Relaxed structures from a DFT study of an adlayer of atomic Br on Mo(321)

They can include metastable forms and reference structures, such as a clean host or a free molecule. Learned potentials proposed many of the starting structures, and made any amorphous part.

A slab (Br6Mo66), relaxed in rev-vdW-DF2 with the first 30 atoms held:
72
Lattice="9.9571 0 0 -1.9914 11.1768 0 0 0 25" pbc="T T F"
Mo 0 0 6
Mo 7.966 1.863 6
Mo 5.974 3.726 6
Mo 3.983 5.588 6
Mo 1.991 7.451 6
Mo 0 9.314 6
Mo 2.987 0.532 6.841
Mo 0.996 2.395 6.841
Mo 8.961 4.258 6.841
Mo 6.97 6.121 6.841
Mo 4.978 7.983 6.841
Mo 2.987 9.846 6.841
Mo 5.974 1.065 7.683
Mo 3.983 2.927 7.683
Mo 1.991 4.79 7.683
Mo 0 6.653 7.683
Mo 7.966 8.516 7.683
Mo 5.974 10.379 7.683
Mo 8.961 1.597 8.525
Mo 6.97 3.46 8.525
Mo 4.978 5.322 8.525
Mo 2.987 7.185 8.525
Mo 0.996 9.048 8.525
Mo -0.996 10.911 8.525
Mo 3.983 0.266 9.366
Mo 1.991 2.129 9.366
Mo 0 3.992 9.366
Mo 7.966 5.854 9.366
Mo 5.974 7.717 9.366
Mo 3.983 9.58 9.366
Mo 6.992 0.803 10.227
Mo 5.003 2.663 10.213
Mo 3.007 4.524 10.217
Mo 1.014 6.398 10.207
Mo -0.983 8.258 10.227
Mo 6.987 10.112 10.217
Mo 4.011 6.895 11.031
Mo 0.045 1.309 11.071
Mo 8.008 3.182 11.076
Mo 6.021 5.04 11.066
Mo 2.033 8.77 11.065
Mo 0.035 10.624 11.08
Mo 4.998 0.007 11.837
Mo 1.019 3.734 11.827
Mo 3.016 1.852 11.919
Mo -0.968 5.581 11.913
Mo 6.974 7.464 11.866
Mo 4.997 9.298 11.918
Mo 7.965 0.461 12.735
Mo 3.981 4.237 12.732
Mo 0.022 7.916 12.735
Mo 5.981 2.34 12.783
Mo 2.011 6.079 12.764
Mo 7.957 9.774 12.813
Mo 2.967 8.589 13.446
Mo 0.982 1.204 13.5
Mo 8.998 2.901 13.491
Mo 6.989 4.902 13.489
Mo 4.985 6.66 13.482
Mo 1.004 10.36 13.502
Mo 4.03 1.491 14.287
Mo 2.006 3.514 14.326
Mo 0.113 5.252 14.275
Mo 7.911 7.135 14.343
Mo 5.943 8.988 14.339
Mo 3.918 10.916 14.318
Br 7.073 3.063 15.343
Br -0.945 10.508 15.332
Br 5.733 6.935 16.069
Br -0.522 6.501 16.419
Br 5.265 10.494 16.443
Br 3.241 2.742 16.458

A slab (Br6Mo66), relaxed in rev-vdW-DF2 with the first 30 atoms held:
72
Lattice="9.9571 0 0 -1.9914 11.1768 0 0 0 25" pbc="T T F"
Mo 0 0 6
Mo 7.966 1.863 6
Mo 5.974 3.726 6
Mo 3.983 5.588 6
Mo 1.991 7.451 6
Mo 0 9.314 6
Mo 2.987 0.532 6.841
Mo 0.996 2.395 6.841
Mo 8.961 4.258 6.841
Mo 6.97 6.121 6.841
Mo 4.978 7.983 6.841
Mo 2.987 9.846 6.841
Mo 5.974 1.065 7.683
Mo 3.983 2.927 7.683
Mo 1.991 4.79 7.683
Mo 0 6.653 7.683
Mo 7.966 8.516 7.683
Mo 5.974 10.379 7.683
Mo 8.961 1.597 8.525
Mo 6.97 3.46 8.525
Mo 4.978 5.322 8.525
Mo 2.987 7.185 8.525
Mo 0.996 9.048 8.525
Mo -0.996 10.911 8.525
Mo 3.983 0.266 9.366
Mo 1.991 2.129 9.366
Mo 0 3.992 9.366
Mo 7.966 5.854 9.366
Mo 5.974 7.717 9.366
Mo 3.983 9.58 9.366
Mo 6.996 0.805 10.228
Mo 5 2.659 10.219
Mo 3.013 4.521 10.221
Mo 1.017 6.393 10.205
Mo -0.981 8.251 10.224
Mo 6.986 10.118 10.215
Mo 4.01 6.906 11.04
Mo 0.025 10.629 11.038
Mo 0.049 1.312 11.066
Mo 8.008 3.184 11.08
Mo 6.019 5.04 11.07
Mo 2.031 8.762 11.065
Mo 1.022 3.728 11.835
Mo 3.015 1.858 11.917
Mo -0.966 5.586 11.916
Mo 6.966 7.464 11.855
Mo 4.987 9.307 11.925
Mo 3.004 11.174 11.867
Mo 7.999 0.482 12.749
Mo 3.987 4.243 12.745
Mo 0.006 7.953 12.718
Mo 5.99 2.334 12.784
Mo 2.006 6.082 12.761
Mo 7.966 9.792 12.782
Mo 0.997 1.109 13.456
Mo 8.996 2.91 13.482
Mo 6.996 4.906 13.492
Mo 4.992 6.67 13.494
Mo 2.975 8.521 13.492
Mo 0.987 10.422 13.474
Mo 3.998 1.532 14.307
Mo 1.981 3.506 14.312
Mo 0.106 5.256 14.276
Mo 7.927 7.17 14.334
Mo 6.018 9.041 14.31
Mo 3.885 10.902 14.313
Br 7.06 3.069 15.331
Br 1.999 9.464 15.803
Br 5.76 7.005 16.067
Br 5.558 10.645 16.326
Br -0.51 6.523 16.408
Br 3.182 2.739 16.475

A slab (Br6Mo66), relaxed in rev-vdW-DF2 with the first 30 atoms held:
72
Lattice="9.9571 0 0 -1.9914 11.1768 0 0 0 25" pbc="T T F"
Mo 0 0 6
Mo 7.966 1.863 6
Mo 5.974 3.726 6
Mo 3.983 5.588 6
Mo 1.991 7.451 6
Mo 0 9.314 6
Mo 2.987 0.532 6.841
Mo 0.996 2.395 6.841
Mo 8.961 4.258 6.841
Mo 6.97 6.121 6.841
Mo 4.978 7.983 6.841
Mo 2.987 9.846 6.841
Mo 5.974 1.065 7.683
Mo 3.983 2.927 7.683
Mo 1.991 4.79 7.683
Mo 0 6.653 7.683
Mo 7.966 8.516 7.683
Mo 5.974 10.379 7.683
Mo 8.961 1.597 8.525
Mo 6.97 3.46 8.525
Mo 4.978 5.322 8.525
Mo 2.987 7.185 8.525
Mo 0.996 9.048 8.525
Mo -0.996 10.911 8.525
Mo 3.983 0.266 9.366
Mo 1.991 2.129 9.366
Mo 0 3.992 9.366
Mo 7.966 5.854 9.366
Mo 5.974 7.717 9.366
Mo 3.983 9.58 9.366
Mo 6.987 0.8 10.232
Mo 4.994 2.664 10.23
Mo 3.018 4.513 10.216
Mo 1.024 6.387 10.205
Mo -0.983 8.246 10.209
Mo 6.978 10.125 10.211
Mo 2.033 8.773 11.045
Mo 0.015 10.637 11.039
Mo 0.04 1.31 11.053
Mo 8.014 3.169 11.08
Mo 6.02 5.038 11.079
Mo 4.025 6.905 11.071
Mo 6.971 7.464 11.831
Mo 3.015 1.849 11.935
Mo 1.037 3.711 11.878
Mo -0.975 5.58 11.91
Mo 4.994 9.301 11.927
Mo 3.003 11.172 11.872
Mo 1.989 6.114 12.707
Mo -0.028 7.959 12.71
Mo 7.984 0.478 12.763
Mo 6.022 2.321 12.784
Mo 4.013 4.226 12.771
Mo 7.982 9.813 12.757
Mo 0.979 1.09 13.523
Mo 8.995 2.896 13.486
Mo 7.02 4.935 13.48
Mo 4.961 6.689 13.532
Mo 2.966 8.5 13.492
Mo 1.003 10.359 13.451
Mo 3.972 1.472 14.276
Mo 1.918 3.602 14.303
Mo 0.085 5.282 14.272
Mo 7.965 7.225 14.325
Mo 6.077 8.968 14.285
Mo 3.879 10.897 14.325
Br 7.073 3.035 15.314
Br 3.983 4.959 15.454
Br 1.962 9.371 15.795
Br 1.965 1.636 16.094
Br 5.503 10.321 16.386
Br -0.722 6.485 16.454

A slab (Br7Mo66), relaxed in rev-vdW-DF2 with the first 30 atoms held:
73
Lattice="9.9571 0 0 -1.9914 11.1768 0 0 0 25" pbc="T T F"
Mo 0 0 6
Mo 7.966 1.863 6
Mo 5.974 3.726 6
Mo 3.983 5.588 6
Mo 1.991 7.451 6
Mo 0 9.314 6
Mo 2.987 0.532 6.841
Mo 0.996 2.395 6.841
Mo 8.961 4.258 6.841
Mo 6.97 6.121 6.841
Mo 4.978 7.983 6.841
Mo 2.987 9.846 6.841
Mo 5.974 1.065 7.683
Mo 3.983 2.927 7.683
Mo 1.991 4.79 7.683
Mo 0 6.653 7.683
Mo 7.966 8.516 7.683
Mo 5.974 10.379 7.683
Mo 8.961 1.597 8.525
Mo 6.97 3.46 8.525
Mo 4.978 5.322 8.525
Mo 2.987 7.185 8.525
Mo 0.996 9.048 8.525
Mo -0.996 10.911 8.525
Mo 3.983 0.266 9.366
Mo 1.991 2.129 9.366
Mo 0 3.992 9.366
Mo 7.966 5.854 9.366
Mo 5.974 7.717 9.366
Mo 3.983 9.58 9.366
Mo 6.989 0.805 10.209
Mo 4.989 2.671 10.23
Mo 3.017 4.53 10.203
Mo 1.009 6.41 10.221
Mo -0.975 8.248 10.217
Mo 6.987 10.122 10.217
Mo 0.034 1.31 11.061
Mo 8.002 3.172 11.059
Mo 6.02 5.04 11.081
Mo 4.025 6.897 11.063
Mo 2.026 8.766 11.075
Mo 0.046 10.621 11.064
Mo 1.01 3.716 11.832
Mo 4.998 9.316 11.808
Mo 3.005 1.891 11.872
Mo -0.958 5.601 11.892
Mo 6.994 7.443 11.909
Mo 3.005 11.174 11.912
Mo 5.966 2.319 12.737
Mo 2.018 6.034 12.713
Mo 7.964 9.765 12.726
Mo 7.973 0.464 12.783
Mo 3.985 4.19 12.817
Mo -0.014 7.934 12.843
Mo 1.002 1.046 13.459
Mo 8.953 3.049 13.482
Mo 6.976 4.781 13.488
Mo 4.98 6.797 13.494
Mo 2.993 8.496 13.492
Mo 0.981 10.544 13.506
Mo 1.951 3.441 14.285
Mo 0.05 5.217 14.274
Mo 5.959 9.034 14.309
Mo 4.029 10.792 14.253
Mo 3.952 1.566 14.418
Mo 7.967 7.133 14.389
Br 9.027 1.198 15.31
Br 5.078 4.969 15.348
Br 1.054 8.707 15.33
Br 5.461 0.716 16.456
Br -0.84 5.824 16.543
Br 7.044 8.585 16.52
Br 2.569 2.583 16.573

A slab (Br7Mo66), relaxed in rev-vdW-DF2 with the first 30 atoms held:
73
Lattice="9.9571 0 0 -1.9914 11.1768 0 0 0 25" pbc="T T F"
Mo 0 0 6
Mo 7.966 1.863 6
Mo 5.974 3.726 6
Mo 3.983 5.588 6
Mo 1.991 7.451 6
Mo 0 9.314 6
Mo 2.987 0.532 6.841
Mo 0.996 2.395 6.841
Mo 8.961 4.258 6.841
Mo 6.97 6.121 6.841
Mo 4.978 7.983 6.841
Mo 2.987 9.846 6.841
Mo 5.974 1.065 7.683
Mo 3.983 2.927 7.683
Mo 1.991 4.79 7.683
Mo 0 6.653 7.683
Mo 7.966 8.516 7.683
Mo 5.974 10.379 7.683
Mo 8.961 1.597 8.525
Mo 6.97 3.46 8.525
Mo 4.978 5.322 8.525
Mo 2.987 7.185 8.525
Mo 0.996 9.048 8.525
Mo -0.996 10.911 8.525
Mo 3.983 0.266 9.366
Mo 1.991 2.129 9.366
Mo 0 3.992 9.366
Mo 7.966 5.854 9.366
Mo 5.974 7.717 9.366
Mo 3.983 9.58 9.366
Mo 6.993 0.803 10.234
Mo 5.004 2.658 10.216
Mo 3.009 4.52 10.216
Mo 1.015 6.399 10.2
Mo -0.985 8.259 10.226
Mo 6.986 10.113 10.213
Mo 4.011 6.903 11.029
Mo 0.047 1.311 11.067
Mo 8.009 3.183 11.073
Mo 6.019 5.04 11.062
Mo 2.024 8.772 11.066
Mo 0.03 10.632 11.079
Mo 1.025 3.739 11.82
Mo 3.023 1.84 11.923
Mo -0.967 5.578 11.906
Mo 6.968 7.464 11.856
Mo 4.996 9.305 11.92
Mo 3.008 11.173 11.863
Mo 7.982 0.485 12.734
Mo 3.991 4.237 12.729
Mo 0.009 7.916 12.713
Mo 5.997 2.334 12.789
Mo 2.01 6.079 12.755
Mo 7.962 9.781 12.806
Mo 0.991 1.232 13.494
Mo 8.993 2.915 13.494
Mo 6.994 4.91 13.486
Mo 4.992 6.653 13.494
Mo 2.991 8.5 13.46
Mo 0.997 10.356 13.581
Mo 4.028 1.532 14.297
Mo 2.008 3.516 14.325
Mo 0.106 5.251 14.271
Mo 7.908 7.136 14.341
Mo 5.982 9.007 14.309
Mo 3.856 10.905 14.316
Br 7.07 3.09 15.345
Br -1.058 10.562 15.291
Br 2.216 9.293 15.843
Br 5.731 6.992 16.078
Br 5.546 10.682 16.306
Br -0.52 6.508 16.412
Br 3.224 2.753 16.477

A slab (Br7Mo66), relaxed in rev-vdW-DF2 with the first 30 atoms held:
73
Lattice="9.9571 0 0 -1.9914 11.1768 0 0 0 25" pbc="T T F"
Mo 0 0 6
Mo 7.966 1.863 6
Mo 5.974 3.726 6
Mo 3.983 5.588 6
Mo 1.991 7.451 6
Mo 0 9.314 6
Mo 2.987 0.532 6.841
Mo 0.996 2.395 6.841
Mo 8.961 4.258 6.841
Mo 6.97 6.121 6.841
Mo 4.978 7.983 6.841
Mo 2.987 9.846 6.841
Mo 5.974 1.065 7.683
Mo 3.983 2.927 7.683
Mo 1.991 4.79 7.683
Mo 0 6.653 7.683
Mo 7.966 8.516 7.683
Mo 5.974 10.379 7.683
Mo 8.961 1.597 8.525
Mo 6.97 3.46 8.525
Mo 4.978 5.322 8.525
Mo 2.987 7.185 8.525
Mo 0.996 9.048 8.525
Mo -0.996 10.911 8.525
Mo 3.983 0.266 9.366
Mo 1.991 2.129 9.366
Mo 0 3.992 9.366
Mo 7.966 5.854 9.366
Mo 5.974 7.717 9.366
Mo 3.983 9.58 9.366
Mo 6.997 0.795 10.229
Mo 5.001 2.665 10.205
Mo 3.007 4.522 10.223
Mo 1.012 6.391 10.209
Mo -0.976 8.259 10.232
Mo 6.989 10.108 10.211
Mo 8 3.177 11.028
Mo 4.006 6.899 11.03
Mo 0.049 1.307 11.066
Mo 6.015 5.041 11.062
Mo 2.027 8.767 11.076
Mo 0.034 10.638 11.076
Mo 3.026 1.848 11.915
Mo 1.005 3.736 11.851
Mo -0.979 5.575 11.907
Mo 6.97 7.456 11.862
Mo 4.998 9.314 11.925
Mo 3.012 11.171 11.851
Mo 7.993 0.538 12.74
Mo 4.016 4.23 12.736
Mo 0.016 7.92 12.723
Mo 6.004 2.357 12.754
Mo 1.987 6.069 12.781
Mo 7.954 9.785 12.8
Mo 6.981 4.817 13.446
Mo 1.046 1.195 13.49
Mo 8.988 2.947 13.482
Mo 4.982 6.66 13.484
Mo 3.003 8.483 13.471
Mo 1.012 10.361 13.573
Mo 4.082 1.581 14.288
Mo 1.979 3.448 14.334
Mo 0.01 5.314 14.316
Mo 7.895 7.129 14.32
Mo 5.98 9.029 14.307
Mo 3.906 10.96 14.303
Br -1.038 10.533 15.285
Br 2.262 9.374 15.829
Br -0.195 3.267 16.051
Br 5.76 6.973 16.052
Br 5.583 10.741 16.291
Br 3.497 2.844 16.432
Br -0.465 6.85 16.371

A slab (Br7Mo66), relaxed in rev-vdW-DF2 with the first 30 atoms held:
73
Lattice="9.9571 0 0 -1.9914 11.1768 0 0 0 25" pbc="T T F"
Mo 0 0 6
Mo 7.966 1.863 6
Mo 5.974 3.726 6
Mo 3.983 5.588 6
Mo 1.991 7.451 6
Mo 0 9.314 6
Mo 2.987 0.532 6.841
Mo 0.996 2.395 6.841
Mo 8.961 4.258 6.841
Mo 6.97 6.121 6.841
Mo 4.978 7.983 6.841
Mo 2.987 9.846 6.841
Mo 5.974 1.065 7.683
Mo 3.983 2.927 7.683
Mo 1.991 4.79 7.683
Mo 0 6.653 7.683
Mo 7.966 8.516 7.683
Mo 5.974 10.379 7.683
Mo 8.961 1.597 8.525
Mo 6.97 3.46 8.525
Mo 4.978 5.322 8.525
Mo 2.987 7.185 8.525
Mo 0.996 9.048 8.525
Mo -0.996 10.911 8.525
Mo 3.983 0.266 9.366
Mo 1.991 2.129 9.366
Mo 0 3.992 9.366
Mo 7.966 5.854 9.366
Mo 5.974 7.717 9.366
Mo 3.983 9.58 9.366
Mo 6.986 0.807 10.218
Mo 5.001 2.667 10.206
Mo 2.999 4.531 10.235
Mo 1.017 6.385 10.215
Mo -0.979 8.261 10.217
Mo 6.992 10.121 10.21
Mo 0.05 1.318 11.058
Mo 8.005 3.179 11.076
Mo 6.017 5.035 11.068
Mo 4.017 6.894 11.076
Mo 2.032 8.754 11.064
Mo 0.036 10.632 11.069
Mo 5.001 -0.001 11.815
Mo 6.985 7.46 11.82
Mo 3.014 1.855 11.911
Mo 1.015 3.751 11.884
Mo -0.978 5.584 11.909
Mo 5.002 9.293 11.904
Mo 7.961 0.467 12.716
Mo 3.992 4.182 12.726
Mo -0.004 7.908 12.715
Mo 5.989 2.326 12.787
Mo 1.976 6.043 12.837
Mo 7.973 9.796 12.776
Mo 0.99 1.216 13.499
Mo 8.983 2.914 13.471
Mo 6.957 4.942 13.507
Mo 4.986 6.625 13.5
Mo 2.968 8.657 13.492
Mo 1.012 10.342 13.489
Mo 4.06 1.457 14.262
Mo 7.906 7.21 14.31
Mo 6.014 8.945 14.274
Mo 3.972 10.905 14.322
Mo 1.946 3.403 14.402
Mo -0.002 5.297 14.372
Br 7.024 3.043 15.291
Br 3.053 6.806 15.341
Br -0.924 10.556 15.332
Br 3.619 2.712 16.404
Br -0.747 6.969 16.438
Br 0.456 3.812 16.506
Br 5.2 10.146 16.462

A slab (Br8Mo66), relaxed in rev-vdW-DF2 with the first 30 atoms held:
74
Lattice="9.9571 0 0 -1.9914 11.1768 0 0 0 25" pbc="T T F"
Mo 0 0 6
Mo 7.966 1.863 6
Mo 5.974 3.726 6
Mo 3.983 5.588 6
Mo 1.991 7.451 6
Mo 0 9.314 6
Mo 2.987 0.532 6.841
Mo 0.996 2.395 6.841
Mo 8.961 4.258 6.841
Mo 6.97 6.121 6.841
Mo 4.978 7.983 6.841
Mo 2.987 9.846 6.841
Mo 5.974 1.065 7.683
Mo 3.983 2.927 7.683
Mo 1.991 4.79 7.683
Mo 0 6.653 7.683
Mo 7.966 8.516 7.683
Mo 5.974 10.379 7.683
Mo 8.961 1.597 8.525
Mo 6.97 3.46 8.525
Mo 4.978 5.322 8.525
Mo 2.987 7.185 8.525
Mo 0.996 9.048 8.525
Mo -0.996 10.911 8.525
Mo 3.983 0.266 9.366
Mo 1.991 2.129 9.366
Mo 0 3.992 9.366
Mo 7.966 5.854 9.366
Mo 5.974 7.717 9.366
Mo 3.983 9.58 9.366
Mo 7 0.809 10.209
Mo 4.988 2.672 10.22
Mo 3.006 4.522 10.215
Mo 1.025 6.398 10.209
Mo -0.986 8.261 10.221
Mo 6.988 10.111 10.215
Mo 8.003 3.175 11.05
Mo 2.029 8.764 11.05
Mo 0.053 1.311 11.065
Mo 6.009 5.04 11.077
Mo 4.036 6.899 11.065
Mo 0.035 10.629 11.077
Mo -0.982 5.578 11.837
Mo 3 11.166 11.837
Mo 3.013 1.882 11.911
Mo 1.033 3.733 11.889
Mo 6.996 7.47 11.912
Mo 5.016 9.321 11.889
Mo 7.949 0.449 12.728
Mo 1.975 6.038 12.729
Mo 6.002 2.313 12.759
Mo 4 4.213 12.791
Mo 0.028 7.902 12.759
Mo 7.984 9.802 12.792
Mo 0.943 1.159 13.517
Mo 8.986 2.916 13.452
Mo 7.031 4.884 13.474
Mo 4.926 6.748 13.517
Mo 3.012 8.504 13.452
Mo 1.057 10.472 13.474
Mo 3.994 1.458 14.277
Mo -0.005 5.308 14.292
Mo 7.977 7.047 14.277
Mo 3.978 10.896 14.292
Mo 1.954 3.461 14.41
Mo 5.937 9.05 14.41
Br 7.078 2.967 15.302
Br 1.105 8.555 15.303
Br 4.163 5.096 15.382
Br -1.81 10.684 15.383
Br 3.038 1.991 16.542
Br 7.02 7.581 16.541
Br 0.7 4.629 16.592
Br 4.685 10.221 16.592

A slab (Br8Mo66), relaxed in rev-vdW-DF2 with the first 30 atoms held:
74
Lattice="9.9571 0 0 -1.9914 11.1768 0 0 0 25" pbc="T T F"
Mo 0 0 6
Mo 7.966 1.863 6
Mo 5.974 3.726 6
Mo 3.983 5.588 6
Mo 1.991 7.451 6
Mo 0 9.314 6
Mo 2.987 0.532 6.841
Mo 0.996 2.395 6.841
Mo 8.961 4.258 6.841
Mo 6.97 6.121 6.841
Mo 4.978 7.983 6.841
Mo 2.987 9.846 6.841
Mo 5.974 1.065 7.683
Mo 3.983 2.927 7.683
Mo 1.991 4.79 7.683
Mo 0 6.653 7.683
Mo 7.966 8.516 7.683
Mo 5.974 10.379 7.683
Mo 8.961 1.597 8.525
Mo 6.97 3.46 8.525
Mo 4.978 5.322 8.525
Mo 2.987 7.185 8.525
Mo 0.996 9.048 8.525
Mo -0.996 10.911 8.525
Mo 3.983 0.266 9.366
Mo 1.991 2.129 9.366
Mo 0 3.992 9.366
Mo 7.966 5.854 9.366
Mo 5.974 7.717 9.366
Mo 3.983 9.58 9.366
Mo 6.989 0.792 10.209
Mo 5.001 2.663 10.227
Mo 3.008 4.524 10.202
Mo 1.017 6.381 10.225
Mo -0.976 8.249 10.211
Mo 6.988 10.124 10.23
Mo 6.01 5.048 11.04
Mo 2.011 8.765 11.029
Mo 0.038 1.324 11.07
Mo 8.017 3.162 11.054
Mo 4.022 6.903 11.063
Mo 0.033 10.63 11.077
Mo 3.016 1.86 11.865
Mo 1.041 3.713 11.918
Mo -0.993 5.592 11.863
Mo 6.991 7.447 11.906
Mo 4.979 9.313 11.859
Mo 3.004 11.167 11.914
Mo 6.018 2.376 12.726
Mo 4.04 4.206 12.742
Mo 1.995 6.091 12.727
Mo 7.988 9.786 12.718
Mo 7.959 0.464 12.802
Mo -0.011 7.925 12.792
Mo 7.037 4.792 13.444
Mo 9.019 3.031 13.482
Mo 4.968 6.714 13.484
Mo 2.984 8.524 13.49
Mo 1.01 10.35 13.469
Mo 0.996 1.06 13.586
Mo 3.897 1.595 14.288
Mo 2.062 3.47 14.319
Mo 7.973 7.196 14.308
Mo 5.894 8.98 14.335
Mo 3.977 10.889 14.301
Mo -0.008 5.279 14.361
Br 8.908 1.214 15.293
Br 4.239 4.979 15.356
Br 2.255 0.074 15.833
Br 7.741 5.186 16.034
Br 3.757 8.882 16.068
Br 5.592 1.421 16.28
Br 7.495 8.734 16.375
Br 1.083 4.318 16.567

A slab (Br8Mo66), relaxed in rev-vdW-DF2 with the first 30 atoms held:
74
Lattice="9.9571 0 0 -1.9914 11.1768 0 0 0 25" pbc="T T F"
Mo 0 0 6
Mo 7.966 1.863 6
Mo 5.974 3.726 6
Mo 3.983 5.588 6
Mo 1.991 7.451 6
Mo 0 9.314 6
Mo 2.987 0.532 6.841
Mo 0.996 2.395 6.841
Mo 8.961 4.258 6.841
Mo 6.97 6.121 6.841
Mo 4.978 7.983 6.841
Mo 2.987 9.846 6.841
Mo 5.974 1.065 7.683
Mo 3.983 2.927 7.683
Mo 1.991 4.79 7.683
Mo 0 6.653 7.683
Mo 7.966 8.516 7.683
Mo 5.974 10.379 7.683
Mo 8.961 1.597 8.525
Mo 6.97 3.46 8.525
Mo 4.978 5.322 8.525
Mo 2.987 7.185 8.525
Mo 0.996 9.048 8.525
Mo -0.996 10.911 8.525
Mo 3.983 0.266 9.366
Mo 1.991 2.129 9.366
Mo 0 3.992 9.366
Mo 7.966 5.854 9.366
Mo 5.974 7.717 9.366
Mo 3.983 9.58 9.366
Mo 6.993 0.809 10.226
Mo 5.004 2.661 10.212
Mo 3.002 4.525 10.219
Mo 1.016 6.395 10.199
Mo -0.981 8.258 10.229
Mo 6.989 10.108 10.209
Mo 6.02 5.034 11.045
Mo 4.005 6.899 11.032
Mo 0.051 1.312 11.075
Mo 8.021 3.188 11.072
Mo 2.018 8.764 11.069
Mo 0.029 10.627 11.072
Mo 3.021 1.823 11.909
Mo 1.04 3.749 11.871
Mo -0.959 5.581 11.908
Mo 6.955 7.454 11.853
Mo 4.995 9.317 11.904
Mo 3.009 11.17 11.851
Mo 7.989 0.494 12.718
Mo 4.027 4.194 12.718
Mo -0.003 7.903 12.728
Mo 6.023 2.327 12.778
Mo 2.028 6.087 12.805
Mo 7.949 9.781 12.807
Mo 5.012 6.659 13.446
Mo 1.005 1.192 13.491
Mo 9 2.936 13.514
Mo 6.993 4.884 13.474
Mo 2.994 8.532 13.451
Mo 0.985 10.359 13.568
Mo 4.03 1.536 14.294
Mo 2.08 3.459 14.299
Mo -0.06 5.31 14.34
Mo 5.958 9.041 14.29
Mo 3.872 10.895 14.306
Mo 7.896 7.106 14.363
Br 7.05 3.081 15.345
Br -1.072 10.527 15.292
Br 2.241 5.776 15.543
Br 2.22 9.373 15.857
Br 5.623 7.061 16.04
Br 5.547 10.711 16.308
Br 3.146 2.405 16.529
Br -0.942 6.35 16.578

A slab (Br8Mo66), relaxed in rev-vdW-DF2 with the first 30 atoms held:
74
Lattice="9.9571 0 0 -1.9914 11.1768 0 0 0 25" pbc="T T F"
Mo 0 0 6
Mo 7.966 1.863 6
Mo 5.974 3.726 6
Mo 3.983 5.588 6
Mo 1.991 7.451 6
Mo 0 9.314 6
Mo 2.987 0.532 6.841
Mo 0.996 2.395 6.841
Mo 8.961 4.258 6.841
Mo 6.97 6.121 6.841
Mo 4.978 7.983 6.841
Mo 2.987 9.846 6.841
Mo 5.974 1.065 7.683
Mo 3.983 2.927 7.683
Mo 1.991 4.79 7.683
Mo 0 6.653 7.683
Mo 7.966 8.516 7.683
Mo 5.974 10.379 7.683
Mo 8.961 1.597 8.525
Mo 6.97 3.46 8.525
Mo 4.978 5.322 8.525
Mo 2.987 7.185 8.525
Mo 0.996 9.048 8.525
Mo -0.996 10.911 8.525
Mo 3.983 0.266 9.366
Mo 1.991 2.129 9.366
Mo 0 3.992 9.366
Mo 7.966 5.854 9.366
Mo 5.974 7.717 9.366
Mo 3.983 9.58 9.366
Mo 6.991 0.799 10.204
Mo 4.989 2.672 10.205
Mo 3.004 4.532 10.229
Mo 1.016 6.39 10.231
Mo -0.963 8.243 10.233
Mo 6.999 10.106 10.203
Mo 0.031 1.303 11.038
Mo 6.012 5.044 11.025
Mo 8.007 3.176 11.06
Mo 4.027 6.909 11.068
Mo 2.029 8.762 11.079
Mo 0.025 10.616 11.052
Mo 4.974 0.003 11.829
Mo 2.978 1.858 11.914
Mo 1.005 3.711 11.896
Mo -0.961 5.589 11.923
Mo 7.017 7.456 11.876
Mo 4.999 9.324 11.9
Mo 7.975 0.508 12.699
Mo 5.959 2.343 12.712
Mo 4.005 4.196 12.744
Mo 2.08 6.065 12.774
Mo 0.061 7.952 12.834
Mo 7.969 9.803 12.783
Mo 5.04 6.623 13.435
Mo 0.97 1.055 13.505
Mo 8.934 2.865 13.491
Mo 6.963 4.839 13.472
Mo 3.059 8.642 13.489
Mo 1.047 10.409 13.491
Mo 4.055 1.6 14.262
Mo 0.029 5.176 14.284
Mo 7.798 7.223 14.312
Mo 3.938 10.943 14.314
Mo 1.833 3.458 14.366
Mo 6.022 9.092 14.365
Br 3.193 6.764 15.272
Br 0.033 7.483 15.648
Br 7.992 3.971 15.774
Br 0.774 1.637 16.037
Br 3.863 3.407 16.131
Br 1.856 10.785 16.081
Br 5.564 10.864 16.29
Br 6.574 7.608 16.556

A slab (Br9Mo66), relaxed in rev-vdW-DF2 with the first 30 atoms held:
75
Lattice="9.9571 0 0 -1.9914 11.1768 0 0 0 25" pbc="T T F"
Mo 0 0 6
Mo 7.966 1.863 6
Mo 5.974 3.726 6
Mo 3.983 5.588 6
Mo 1.991 7.451 6
Mo 0 9.314 6
Mo 2.987 0.532 6.841
Mo 0.996 2.395 6.841
Mo 8.961 4.258 6.841
Mo 6.97 6.121 6.841
Mo 4.978 7.983 6.841
Mo 2.987 9.846 6.841
Mo 5.974 1.065 7.683
Mo 3.983 2.927 7.683
Mo 1.991 4.79 7.683
Mo 0 6.653 7.683
Mo 7.966 8.516 7.683
Mo 5.974 10.379 7.683
Mo 8.961 1.597 8.525
Mo 6.97 3.46 8.525
Mo 4.978 5.322 8.525
Mo 2.987 7.185 8.525
Mo 0.996 9.048 8.525
Mo -0.996 10.911 8.525
Mo 3.983 0.266 9.366
Mo 1.991 2.129 9.366
Mo 0 3.992 9.366
Mo 7.966 5.854 9.366
Mo 5.974 7.717 9.366
Mo 3.983 9.58 9.366
Mo 6.984 0.795 10.204
Mo 4.998 2.669 10.233
Mo 3.005 4.513 10.206
Mo 1.015 6.394 10.221
Mo -0.975 8.251 10.2
Mo 6.986 10.111 10.229
Mo 0.019 1.312 11.028
Mo 2.033 8.779 11.037
Mo 0.046 10.624 11.047
Mo 7.992 3.173 11.079
Mo 6.006 5.042 11.065
Mo 4.03 6.888 11.056
Mo 2.979 1.852 11.857
Mo 1.01 3.729 11.902
Mo -0.977 5.588 11.859
Mo 7.004 7.419 11.909
Mo 4.989 9.323 11.895
Mo 3.03 11.17 11.921
Mo 5.983 2.321 12.734
Mo 2.025 6.111 12.713
Mo 0.071 7.931 12.743
Mo 8.003 9.783 12.701
Mo 7.985 0.487 12.84
Mo 3.958 4.192 12.801
Mo 1.022 1.081 13.437
Mo 8.982 2.933 13.453
Mo 5.021 6.709 13.478
Mo 3.071 8.514 13.459
Mo 0.998 10.413 13.478
Mo 6.947 4.779 13.584
Mo 3.91 1.495 14.342
Mo 1.964 3.477 14.289
Mo -0.09 5.317 14.283
Mo 8.013 7.202 14.319
Mo 6.024 8.984 14.338
Mo 3.888 10.922 14.412
Br 4.895 4.894 15.3
Br 0.109 8.752 15.366
Br 8.284 0.166 15.529
Br 8.207 3.833 15.837
Br 1.712 1.487 16.03
Br 3.624 8.804 16.028
Br 1.583 5.176 16.286
Br 5.19 1.215 16.545
Br 6.968 7.794 16.594
